Relaxed structures from a DFT study of the Ir adatom on fcc Ir(100)

They can include metastable forms and reference structures, such as a clean host or a free molecule. Learned potentials proposed many of the starting structures, and made any amorphous part.

The clean face (Ir5), relaxed in r2SCAN with the first 2 atoms held:
5
Lattice="2.7188 0 0 0 2.7188 0 0 0 23" pbc="T T F"
Ir 0 0 6.5
Ir 1.359 1.359 8.422
Ir 0 0 10.34
Ir 1.359 1.359 12.293
Ir 0 0 14.1

A slab (Ir80), relaxed in r2SCAN with the first 32 atoms held:
80
Lattice="10.8752 0 0 0 10.8752 0 0 0 23" pbc="T T F"
Ir 0 0 6.5
Ir 2.719 0 6.5
Ir 5.438 0 6.5
Ir 8.156 0 6.5
Ir 0 2.719 6.5
Ir 2.719 2.719 6.5
Ir 5.438 2.719 6.5
Ir 8.156 2.719 6.5
Ir 0 5.438 6.5
Ir 2.719 5.438 6.5
Ir 5.438 5.438 6.5
Ir 8.156 5.438 6.5
Ir 0 8.156 6.5
Ir 2.719 8.156 6.5
Ir 5.438 8.156 6.5
Ir 8.156 8.156 6.5
Ir 1.359 1.359 8.422
Ir 4.078 1.359 8.422
Ir 6.797 1.359 8.422
Ir 9.516 1.359 8.422
Ir 1.359 4.078 8.422
Ir 4.078 4.078 8.422
Ir 6.797 4.078 8.422
Ir 9.516 4.078 8.422
Ir 1.359 6.797 8.422
Ir 4.078 6.797 8.422
Ir 6.797 6.797 8.422
Ir 9.516 6.797 8.422
Ir 1.359 9.516 8.422
Ir 4.078 9.516 8.422
Ir 6.797 9.516 8.422
Ir 9.516 9.516 8.422
Ir 0 0 10.339
Ir 2.719 0 10.339
Ir 5.438 0 10.339
Ir 8.156 0 10.339
Ir 0 2.719 10.339
Ir 2.719 2.719 10.339
Ir 5.438 2.719 10.339
Ir 8.156 2.719 10.339
Ir 0 5.438 10.339
Ir 2.719 5.438 10.339
Ir 5.438 5.438 10.339
Ir 8.156 5.438 10.339
Ir 0 8.156 10.339
Ir 2.719 8.156 10.339
Ir 5.438 8.156 10.339
Ir 8.156 8.156 10.339
Ir 1.359 1.359 12.293
Ir 4.078 1.359 12.293
Ir 6.797 1.359 12.293
Ir 9.516 1.359 12.293
Ir 1.359 4.078 12.293
Ir 4.078 4.078 12.293
Ir 6.797 4.078 12.293
Ir 9.516 4.078 12.293
Ir 1.359 6.797 12.293
Ir 4.078 6.797 12.293
Ir 6.797 6.797 12.293
Ir 9.516 6.797 12.293
Ir 1.359 9.516 12.293
Ir 4.078 9.516 12.293
Ir 6.797 9.516 12.293
Ir 9.516 9.516 12.293
Ir 0 0 14.101
Ir 2.719 0 14.101
Ir 5.438 0 14.101
Ir 8.156 0 14.101
Ir 0 2.719 14.101
Ir 2.719 2.719 14.101
Ir 5.438 2.719 14.101
Ir 8.156 2.719 14.101
Ir 0 5.438 14.101
Ir 2.719 5.438 14.101
Ir 5.438 5.438 14.101
Ir 8.156 5.438 14.101
Ir 0 8.156 14.101
Ir 2.719 8.156 14.101
Ir 5.438 8.156 14.101
Ir 8.156 8.156 14.101

A slab (Ir81), relaxed in r2SCAN with the first 32 atoms held:
81
Lattice="10.8752 0 0 0 10.8752 0 0 0 23" pbc="T T F"
Ir 0 0 6.5
Ir 2.719 0 6.5
Ir 5.438 0 6.5
Ir 8.156 0 6.5
Ir 0 2.719 6.5
Ir 2.719 2.719 6.5
Ir 5.438 2.719 6.5
Ir 8.156 2.719 6.5
Ir 0 5.438 6.5
Ir 2.719 5.438 6.5
Ir 5.438 5.438 6.5
Ir 8.156 5.438 6.5
Ir 0 8.156 6.5
Ir 2.719 8.156 6.5
Ir 5.438 8.156 6.5
Ir 8.156 8.156 6.5
Ir 1.359 1.359 8.422
Ir 4.078 1.359 8.422
Ir 6.797 1.359 8.422
Ir 9.516 1.359 8.422
Ir 1.359 4.078 8.422
Ir 4.078 4.078 8.422
Ir 6.797 4.078 8.422
Ir 9.516 4.078 8.422
Ir 1.359 6.797 8.422
Ir 4.078 6.797 8.422
Ir 6.797 6.797 8.422
Ir 9.516 6.797 8.422
Ir 1.359 9.516 8.422
Ir 4.078 9.516 8.422
Ir 6.797 9.516 8.422
Ir 9.516 9.516 8.422
Ir 0.004 0.004 10.349
Ir 2.714 0.004 10.349
Ir 5.434 -0.001 10.344
Ir 8.16 -0.001 10.344
Ir 0.004 2.715 10.349
Ir 2.714 2.714 10.349
Ir 5.434 2.72 10.344
Ir 8.16 2.72 10.344
Ir -0.001 5.434 10.344
Ir 2.72 5.434 10.344
Ir 5.444 5.444 10.321
Ir 8.15 5.444 10.321
Ir 5.444 8.15 10.321
Ir 8.15 8.15 10.321
Ir -0.001 8.16 10.344
Ir 2.72 8.16 10.344
Ir 1.359 1.359 12.292
Ir 4.084 1.359 12.299
Ir 6.797 1.359 12.295
Ir 9.51 1.359 12.299
Ir 1.359 4.084 12.299
Ir 4.076 4.076 12.291
Ir 6.797 4.084 12.277
Ir 9.518 4.077 12.291
Ir 1.359 6.797 12.295
Ir 4.084 6.797 12.277
Ir 6.797 6.797 12.283
Ir 9.509 6.797 12.277
Ir 1.359 9.51 12.299
Ir 4.076 9.518 12.291
Ir 6.797 9.51 12.277
Ir 9.518 9.518 12.291
Ir 5.445 2.732 14.097
Ir 8.15 2.732 14.097
Ir 2.732 5.445 14.097
Ir 5.443 5.443 14.095
Ir 8.151 5.443 14.095
Ir 10.862 5.444 14.097
Ir 2.732 8.15 14.097
Ir 10.862 8.15 14.097
Ir 5.443 8.151 14.095
Ir 8.151 8.151 14.095
Ir 5.445 10.862 14.097
Ir 8.15 10.862 14.097
Ir 2.748 2.748 14.175
Ir 10.846 2.748 14.175
Ir 2.748 10.846 14.175
Ir 10.846 10.846 14.175
Ir 1.359 1.359 15.763

A slab (Ir81), relaxed in r2SCAN with the first 32 atoms held:
81
Lattice="10.8752 0 0 0 10.8752 0 0 0 23" pbc="T T F"
Ir 0 0 6.5
Ir 2.719 0 6.5
Ir 5.438 0 6.5
Ir 8.156 0 6.5
Ir 0 2.719 6.5
Ir 2.719 2.719 6.5
Ir 5.438 2.719 6.5
Ir 8.156 2.719 6.5
Ir 0 5.438 6.5
Ir 2.719 5.438 6.5
Ir 5.438 5.438 6.5
Ir 8.156 5.438 6.5
Ir 0 8.156 6.5
Ir 2.719 8.156 6.5
Ir 5.438 8.156 6.5
Ir 8.156 8.156 6.5
Ir 1.359 1.359 8.422
Ir 4.078 1.359 8.422
Ir 6.797 1.359 8.422
Ir 9.516 1.359 8.422
Ir 1.359 4.078 8.422
Ir 4.078 4.078 8.422
Ir 6.797 4.078 8.422
Ir 9.516 4.078 8.422
Ir 1.359 6.797 8.422
Ir 4.078 6.797 8.422
Ir 6.797 6.797 8.422
Ir 9.516 6.797 8.422
Ir 1.359 9.516 8.422
Ir 4.078 9.516 8.422
Ir 6.797 9.516 8.422
Ir 9.516 9.516 8.422
Ir 2.717 0 10.35
Ir 5.438 0 10.342
Ir 8.159 0 10.35
Ir 0 2.717 10.35
Ir 2.723 2.723 10.334
Ir 5.443 2.727 10.324
Ir 8.155 2.72 10.339
Ir 0 5.438 10.342
Ir 2.727 5.443 10.324
Ir 5.438 5.438 10.33
Ir 8.149 5.433 10.324
Ir 5.433 8.149 10.324
Ir 0 8.159 10.35
Ir 2.72 8.155 10.339
Ir 8.153 8.153 10.334
Ir 0 0 10.366
Ir 1.355 1.355 12.297
Ir 4.071 1.353 12.294
Ir 6.784 1.361 12.29
Ir 9.514 1.362 12.262
Ir 1.353 4.071 12.294
Ir 4.07 4.07 12.283
Ir 6.795 4.08 12.279
Ir 9.515 4.091 12.29
Ir 1.361 6.784 12.29
Ir 4.08 6.795 12.279
Ir 6.805 6.805 12.283
Ir 9.523 6.804 12.294
Ir 1.361 9.514 12.263
Ir 4.091 9.515 12.29
Ir 6.804 9.522 12.294
Ir 9.52 9.52 12.297
Ir 5.438 0 14.089
Ir 8.192 0.012 14.136
Ir 2.715 2.715 14.094
Ir 5.434 2.724 14.091
Ir 8.14 2.736 14.116
Ir 10.863 2.684 14.136
Ir 0 5.437 14.089
Ir 2.724 5.434 14.092
Ir 5.438 5.438 14.087
Ir 8.151 5.441 14.091
Ir 2.736 8.14 14.116
Ir 0.012 8.191 14.136
Ir 5.441 8.151 14.092
Ir 8.16 8.16 14.094
Ir 2.684 10.863 14.136
Ir 10.037 0.838 15.453
Ir 0.839 10.036 15.454

A slab (Ir81), relaxed in r2SCAN with the first 32 atoms held:
81
Lattice="10.8752 0 0 0 10.8752 0 0 0 23" pbc="T T F"
Ir 0 0 6.5
Ir 2.719 0 6.5
Ir 5.438 0 6.5
Ir 8.156 0 6.5
Ir 0 2.719 6.5
Ir 2.719 2.719 6.5
Ir 5.438 2.719 6.5
Ir 8.156 2.719 6.5
Ir 0 5.438 6.5
Ir 2.719 5.438 6.5
Ir 5.438 5.438 6.5
Ir 8.156 5.438 6.5
Ir 0 8.156 6.5
Ir 2.719 8.156 6.5
Ir 5.438 8.156 6.5
Ir 8.156 8.156 6.5
Ir 1.359 1.359 8.422
Ir 4.078 1.359 8.422
Ir 6.797 1.359 8.422
Ir 9.516 1.359 8.422
Ir 1.359 4.078 8.422
Ir 4.078 4.078 8.422
Ir 6.797 4.078 8.422
Ir 9.516 4.078 8.422
Ir 1.359 6.797 8.422
Ir 4.078 6.797 8.422
Ir 6.797 6.797 8.422
Ir 9.516 6.797 8.422
Ir 1.359 9.516 8.422
Ir 4.078 9.516 8.422
Ir 6.797 9.516 8.422
Ir 9.516 9.516 8.422
Ir 2.715 -0.001 10.344
Ir 5.441 -0.001 10.344
Ir 8.161 0.004 10.349
Ir 10.871 0.004 10.349
Ir 2.715 2.72 10.344
Ir 5.441 2.72 10.344
Ir 8.161 2.714 10.349
Ir 10.871 2.714 10.349
Ir 0.001 5.434 10.344
Ir 2.726 5.444 10.321
Ir 5.431 5.444 10.321
Ir 8.156 5.434 10.344
Ir 2.726 8.149 10.321
Ir 5.431 8.149 10.321
Ir 0.001 8.16 10.344
Ir 8.156 8.16 10.344
Ir 1.366 1.359 12.299
Ir 4.078 1.359 12.295
Ir 6.791 1.359 12.299
Ir 9.516 1.359 12.293
Ir 1.357 4.077 12.291
Ir 4.078 4.084 12.277
Ir 6.799 4.076 12.292
Ir 9.516 4.085 12.299
Ir 1.366 6.797 12.277
Ir 4.078 6.797 12.283
Ir 6.791 6.797 12.277
Ir 9.516 6.798 12.295
Ir 1.358 9.518 12.291
Ir 4.078 9.509 12.277
Ir 6.799 9.518 12.291
Ir 9.516 9.51 12.3
Ir 2.725 2.732 14.097
Ir 5.431 2.732 14.097
Ir 0.013 5.445 14.097
Ir 2.724 5.443 14.095
Ir 5.433 5.443 14.095
Ir 8.144 5.445 14.097
Ir 0.013 8.15 14.097
Ir 2.724 8.151 14.095
Ir 5.433 8.151 14.095
Ir 8.143 8.15 14.097
Ir 2.726 10.862 14.097
Ir 5.431 10.862 14.097
Ir 0.028 2.749 14.175
Ir 8.129 2.747 14.174
Ir 0.03 10.846 14.176
Ir 8.126 10.847 14.175
Ir 9.518 1.356 15.763

A slab (Ir81), relaxed in r2SCAN with the first 32 atoms held:
81
Lattice="10.8752 0 0 0 10.8752 0 0 0 23" pbc="T T F"
Ir 0 0 6.5
Ir 2.719 0 6.5
Ir 5.438 0 6.5
Ir 8.156 0 6.5
Ir 0 2.719 6.5
Ir 2.719 2.719 6.5
Ir 5.438 2.719 6.5
Ir 8.156 2.719 6.5
Ir 0 5.438 6.5
Ir 2.719 5.438 6.5
Ir 5.438 5.438 6.5
Ir 8.156 5.438 6.5
Ir 0 8.156 6.5
Ir 2.719 8.156 6.5
Ir 5.438 8.156 6.5
Ir 8.156 8.156 6.5
Ir 1.359 1.359 8.422
Ir 4.078 1.359 8.422
Ir 6.797 1.359 8.422
Ir 9.516 1.359 8.422
Ir 1.359 4.078 8.422
Ir 4.078 4.078 8.422
Ir 6.797 4.078 8.422
Ir 9.516 4.078 8.422
Ir 1.359 6.797 8.422
Ir 4.078 6.797 8.422
Ir 6.797 6.797 8.422
Ir 9.516 6.797 8.422
Ir 1.359 9.516 8.422
Ir 4.078 9.516 8.422
Ir 6.797 9.516 8.422
Ir 9.516 9.516 8.422
Ir 0.002 0 10.35
Ir 5.436 0 10.35
Ir 8.156 0 10.342
Ir 2.719 2.717 10.35
Ir 5.441 2.723 10.334
Ir 8.162 2.727 10.324
Ir 10.874 2.72 10.339
Ir 2.719 5.438 10.342
Ir 5.446 5.443 10.324
Ir 8.156 5.438 10.33
Ir 10.867 5.433 10.324
Ir 8.151 8.149 10.324
Ir 2.719 8.159 10.35
Ir 5.439 8.155 10.339
Ir 10.871 8.153 10.334
Ir 2.719 0 10.366
Ir 1.358 1.361 12.262
Ir 4.073 1.355 12.297
Ir 6.79 1.353 12.294
Ir 9.503 1.36 12.29
Ir 1.358 4.091 12.29
Ir 4.072 4.072 12.294
Ir 6.789 4.07 12.283
Ir 9.514 4.08 12.279
Ir 1.366 6.804 12.294
Ir 4.079 6.784 12.29
Ir 6.799 6.795 12.279
Ir 9.524 6.805 12.283
Ir 1.364 9.521 12.297
Ir 4.08 9.514 12.262
Ir 6.81 9.514 12.29
Ir 9.523 9.522 12.294
Ir 0.035 0.012 14.136
Ir 8.156 0 14.089
Ir 2.707 2.684 14.136
Ir 5.433 2.715 14.093
Ir 8.153 2.724 14.091
Ir 10.859 2.735 14.116
Ir 2.719 5.439 14.089
Ir 5.443 5.434 14.091
Ir 8.156 5.438 14.086
Ir 10.87 5.441 14.091
Ir 5.454 8.14 14.116
Ir 0.003 8.16 14.093
Ir 2.73 8.191 14.136
Ir 8.16 8.152 14.091
Ir 5.402 10.864 14.136
Ir 1.879 0.84 15.454
Ir 3.556 10.038 15.451

The clean face (Ir7), relaxed in r2SCAN with the first 4 atoms held:
7
Lattice="2.7188 0 0 0 2.7188 0 0 0 27" pbc="T T F"
Ir 0 0 6.5
Ir 1.359 1.359 8.422
Ir 0 0 10.345
Ir 1.359 1.359 12.267
Ir 0 0 14.191
Ir 1.359 1.359 16.131
Ir 0 0 17.947

A slab (Ir175), relaxed in r2SCAN with the first 100 atoms held:
175
Lattice="13.5941 0 0 0 13.5941 0 0 0 27" pbc="T T F"
Ir 0 0 6.5
Ir 2.719 0 6.5
Ir 5.438 0 6.5
Ir 8.156 0 6.5
Ir 10.875 0 6.5
Ir 0 2.719 6.5
Ir 2.719 2.719 6.5
Ir 5.438 2.719 6.5
Ir 8.156 2.719 6.5
Ir 10.875 2.719 6.5
Ir 0 5.438 6.5
Ir 2.719 5.438 6.5
Ir 5.438 5.438 6.5
Ir 8.156 5.438 6.5
Ir 10.875 5.438 6.5
Ir 0 8.156 6.5
Ir 2.719 8.156 6.5
Ir 5.438 8.156 6.5
Ir 8.156 8.156 6.5
Ir 10.875 8.156 6.5
Ir 0 10.875 6.5
Ir 2.719 10.875 6.5
Ir 5.438 10.875 6.5
Ir 8.156 10.875 6.5
Ir 10.875 10.875 6.5
Ir 1.359 1.359 8.422
Ir 4.078 1.359 8.422
Ir 6.797 1.359 8.422
Ir 9.516 1.359 8.422
Ir 12.235 1.359 8.422
Ir 1.359 4.078 8.422
Ir 4.078 4.078 8.422
Ir 6.797 4.078 8.422
Ir 9.516 4.078 8.422
Ir 12.235 4.078 8.422
Ir 1.359 6.797 8.422
Ir 4.078 6.797 8.422
Ir 6.797 6.797 8.422
Ir 9.516 6.797 8.422
Ir 12.235 6.797 8.422
Ir 1.359 9.516 8.422
Ir 4.078 9.516 8.422
Ir 6.797 9.516 8.422
Ir 9.516 9.516 8.422
Ir 12.235 9.516 8.422
Ir 1.359 12.235 8.422
Ir 4.078 12.235 8.422
Ir 6.797 12.235 8.422
Ir 9.516 12.235 8.422
Ir 12.235 12.235 8.422
Ir 0 0 10.345
Ir 2.719 0 10.345
Ir 5.438 0 10.345
Ir 8.156 0 10.345
Ir 10.875 0 10.345
Ir 0 2.719 10.345
Ir 2.719 2.719 10.345
Ir 5.438 2.719 10.345
Ir 8.156 2.719 10.345
Ir 10.875 2.719 10.345
Ir 0 5.438 10.345
Ir 2.719 5.438 10.345
Ir 5.438 5.438 10.345
Ir 8.156 5.438 10.345
Ir 10.875 5.438 10.345
Ir 0 8.156 10.345
Ir 2.719 8.156 10.345
Ir 5.438 8.156 10.345
Ir 8.156 8.156 10.345
Ir 10.875 8.156 10.345
Ir 0 10.875 10.345
Ir 2.719 10.875 10.345
Ir 5.438 10.875 10.345
Ir 8.156 10.875 10.345
Ir 10.875 10.875 10.345
Ir 1.359 1.359 12.268
Ir 4.078 1.359 12.268
Ir 6.797 1.359 12.268
Ir 9.516 1.359 12.268
Ir 12.235 1.359 12.268
Ir 1.359 4.078 12.268
Ir 4.078 4.078 12.268
Ir 6.797 4.078 12.268
Ir 9.516 4.078 12.268
Ir 12.235 4.078 12.268
Ir 1.359 6.797 12.268
Ir 4.078 6.797 12.268
Ir 6.797 6.797 12.268
Ir 9.516 6.797 12.268
Ir 12.235 6.797 12.268
Ir 1.359 9.516 12.268
Ir 4.078 9.516 12.268
Ir 6.797 9.516 12.268
Ir 9.516 9.516 12.268
Ir 12.235 9.516 12.268
Ir 1.359 12.235 12.268
Ir 4.078 12.235 12.268
Ir 6.797 12.235 12.268
Ir 9.516 12.235 12.268
Ir 12.235 12.235 12.268
Ir 0 0 14.186
Ir 2.719 0 14.186
Ir 5.438 0 14.186
Ir 8.156 0 14.186
Ir 10.875 0 14.186
Ir 0 2.719 14.186
Ir 2.719 2.719 14.186
Ir 5.438 2.719 14.186
Ir 8.156 2.719 14.186
Ir 10.875 2.719 14.186
Ir 0 5.438 14.186
Ir 2.719 5.438 14.186
Ir 5.438 5.438 14.186
Ir 8.156 5.438 14.186
Ir 10.875 5.438 14.186
Ir 0 8.156 14.186
Ir 2.719 8.156 14.186
Ir 5.438 8.156 14.186
Ir 8.156 8.156 14.186
Ir 10.875 8.156 14.186
Ir 0 10.875 14.186
Ir 2.719 10.875 14.186
Ir 5.438 10.875 14.186
Ir 8.156 10.875 14.186
Ir 10.875 10.875 14.186
Ir 1.359 1.359 16.125
Ir 4.078 1.359 16.125
Ir 6.797 1.359 16.125
Ir 9.516 1.359 16.125
Ir 12.235 1.359 16.125
Ir 1.359 4.078 16.125
Ir 4.078 4.078 16.125
Ir 6.797 4.078 16.125
Ir 9.516 4.078 16.125
Ir 12.235 4.078 16.125
Ir 1.359 6.797 16.125
Ir 4.078 6.797 16.125
Ir 6.797 6.797 16.125
Ir 9.516 6.797 16.125
Ir 12.235 6.797 16.125
Ir 1.359 9.516 16.125
Ir 4.078 9.516 16.125
Ir 6.797 9.516 16.125
Ir 9.516 9.516 16.125
Ir 12.235 9.516 16.125
Ir 1.359 12.235 16.125
Ir 4.078 12.235 16.125
Ir 6.797 12.235 16.125
Ir 9.516 12.235 16.125
Ir 12.235 12.235 16.125
Ir 0 0 17.937
Ir 2.719 0 17.937
Ir 5.438 0 17.937
Ir 8.156 0 17.937
Ir 10.875 0 17.937
Ir 0 2.719 17.937
Ir 2.719 2.719 17.937
Ir 5.438 2.719 17.937
Ir 8.156 2.719 17.937
Ir 10.875 2.719 17.937
Ir 0 5.438 17.937
Ir 2.719 5.438 17.937
Ir 5.438 5.438 17.937
Ir 8.156 5.438 17.937
Ir 10.875 5.438 17.937
Ir 0 8.156 17.937
Ir 2.719 8.156 17.937
Ir 5.438 8.156 17.937
Ir 8.156 8.156 17.937
Ir 10.875 8.156 17.937
Ir 0 10.875 17.937
Ir 2.719 10.875 17.937
Ir 5.438 10.875 17.937
Ir 8.156 10.875 17.937
Ir 10.875 10.875 17.937

A slab (Ir176), relaxed in r2SCAN with the first 100 atoms held:
176
Lattice="13.5941 0 0 0 13.5941 0 0 0 27" pbc="T T F"
Ir 0 0 6.5
Ir 2.719 0 6.5
Ir 5.438 0 6.5
Ir 8.156 0 6.5
Ir 10.875 0 6.5
Ir 0 2.719 6.5
Ir 2.719 2.719 6.5
Ir 5.438 2.719 6.5
Ir 8.156 2.719 6.5
Ir 10.875 2.719 6.5
Ir 0 5.438 6.5
Ir 2.719 5.438 6.5
Ir 5.438 5.438 6.5
Ir 8.156 5.438 6.5
Ir 10.875 5.438 6.5
Ir 0 8.156 6.5
Ir 2.719 8.156 6.5
Ir 5.438 8.156 6.5
Ir 8.156 8.156 6.5
Ir 10.875 8.156 6.5
Ir 0 10.875 6.5
Ir 2.719 10.875 6.5
Ir 5.438 10.875 6.5
Ir 8.156 10.875 6.5
Ir 10.875 10.875 6.5
Ir 1.359 1.359 8.422
Ir 4.078 1.359 8.422
Ir 6.797 1.359 8.422
Ir 9.516 1.359 8.422
Ir 12.235 1.359 8.422
Ir 1.359 4.078 8.422
Ir 4.078 4.078 8.422
Ir 6.797 4.078 8.422
Ir 9.516 4.078 8.422
Ir 12.235 4.078 8.422
Ir 1.359 6.797 8.422
Ir 4.078 6.797 8.422
Ir 6.797 6.797 8.422
Ir 9.516 6.797 8.422
Ir 12.235 6.797 8.422
Ir 1.359 9.516 8.422
Ir 4.078 9.516 8.422
Ir 6.797 9.516 8.422
Ir 9.516 9.516 8.422
Ir 12.235 9.516 8.422
Ir 1.359 12.235 8.422
Ir 4.078 12.235 8.422
Ir 6.797 12.235 8.422
Ir 9.516 12.235 8.422
Ir 12.235 12.235 8.422
Ir 0 0 10.345
Ir 2.719 0 10.345
Ir 5.438 0 10.345
Ir 8.156 0 10.345
Ir 10.875 0 10.345
Ir 0 2.719 10.345
Ir 2.719 2.719 10.345
Ir 5.438 2.719 10.345
Ir 8.156 2.719 10.345
Ir 10.875 2.719 10.345
Ir 0 5.438 10.345
Ir 2.719 5.438 10.345
Ir 5.438 5.438 10.345
Ir 8.156 5.438 10.345
Ir 10.875 5.438 10.345
Ir 0 8.156 10.345
Ir 2.719 8.156 10.345
Ir 5.438 8.156 10.345
Ir 8.156 8.156 10.345
Ir 10.875 8.156 10.345
Ir 0 10.875 10.345
Ir 2.719 10.875 10.345
Ir 5.438 10.875 10.345
Ir 8.156 10.875 10.345
Ir 10.875 10.875 10.345
Ir 1.359 1.359 12.268
Ir 4.078 1.359 12.268
Ir 6.797 1.359 12.268
Ir 9.516 1.359 12.268
Ir 12.235 1.359 12.268
Ir 1.359 4.078 12.268
Ir 4.078 4.078 12.268
Ir 6.797 4.078 12.268
Ir 9.516 4.078 12.268
Ir 12.235 4.078 12.268
Ir 1.359 6.797 12.268
Ir 4.078 6.797 12.268
Ir 6.797 6.797 12.268
Ir 9.516 6.797 12.268
Ir 12.235 6.797 12.268
Ir 1.359 9.516 12.268
Ir 4.078 9.516 12.268
Ir 6.797 9.516 12.268
Ir 9.516 9.516 12.268
Ir 12.235 9.516 12.268
Ir 1.359 12.235 12.268
Ir 4.078 12.235 12.268
Ir 6.797 12.235 12.268
Ir 9.516 12.235 12.268
Ir 12.235 12.235 12.268
Ir 0.003 0.003 14.195
Ir 2.716 0.003 14.195
Ir 8.156 0 14.184
Ir 0.003 2.716 14.195
Ir 2.716 2.716 14.195
Ir 5.434 2.721 14.192
Ir 8.156 2.719 14.184
Ir 10.879 2.721 14.192
Ir 2.721 5.434 14.192
Ir 5.446 5.446 14.17
Ir 8.156 5.437 14.185
Ir 10.867 5.446 14.17
Ir 13.592 5.433 14.192
Ir 0 8.156 14.184
Ir 2.719 8.156 14.184
Ir 5.437 8.156 14.185
Ir 8.156 8.156 14.185
Ir 10.876 8.156 14.185
Ir 2.721 10.879 14.192
Ir 5.446 10.867 14.17
Ir 8.156 10.876 14.185
Ir 10.867 10.867 14.17
Ir 13.592 10.879 14.192
Ir 5.434 13.592 14.192
Ir 10.879 13.592 14.192
Ir 1.359 1.359 16.12
Ir 4.082 1.359 16.128
Ir 6.804 1.359 16.129
Ir 9.509 1.359 16.129
Ir 12.231 1.359 16.129
Ir 1.359 4.082 16.128
Ir 4.078 4.078 16.124
Ir 6.797 4.081 16.118
Ir 9.515 4.081 16.118
Ir 12.235 4.078 16.124
Ir 1.359 6.804 16.129
Ir 4.08 6.797 16.118
Ir 6.796 6.796 16.121
Ir 9.516 6.796 16.121
Ir 12.232 6.798 16.118
Ir 1.359 9.509 16.129
Ir 4.081 9.515 16.118
Ir 6.796 9.516 16.121
Ir 9.517 9.517 16.121
Ir 12.232 9.515 16.118
Ir 1.359 12.231 16.128
Ir 4.078 12.235 16.124
Ir 6.797 12.232 16.118
Ir 9.515 12.232 16.118
Ir 12.235 12.235 16.123
Ir 5.438 2.727 17.934
Ir 8.156 2.725 17.935
Ir 10.875 2.727 17.934
Ir 2.727 5.438 17.934
Ir 5.441 5.441 17.934
Ir 8.156 5.438 17.934
Ir 10.872 5.441 17.934
Ir 13.586 5.438 17.934
Ir 2.725 8.156 17.935
Ir 5.438 8.156 17.934
Ir 8.156 8.156 17.931
Ir 10.875 8.156 17.934
Ir 13.587 8.156 17.935
Ir 2.727 10.875 17.934
Ir 5.441 10.872 17.934
Ir 8.156 10.875 17.934
Ir 10.872 10.872 17.934
Ir 13.586 10.875 17.934
Ir 5.438 13.586 17.934
Ir 8.156 13.587 17.935
Ir 10.875 13.586 17.934
Ir 2.746 2.746 18.012
Ir 13.567 2.747 18.013
Ir 2.746 13.567 18.012
Ir 13.566 13.566 18.013
Ir 1.358 1.359 19.598
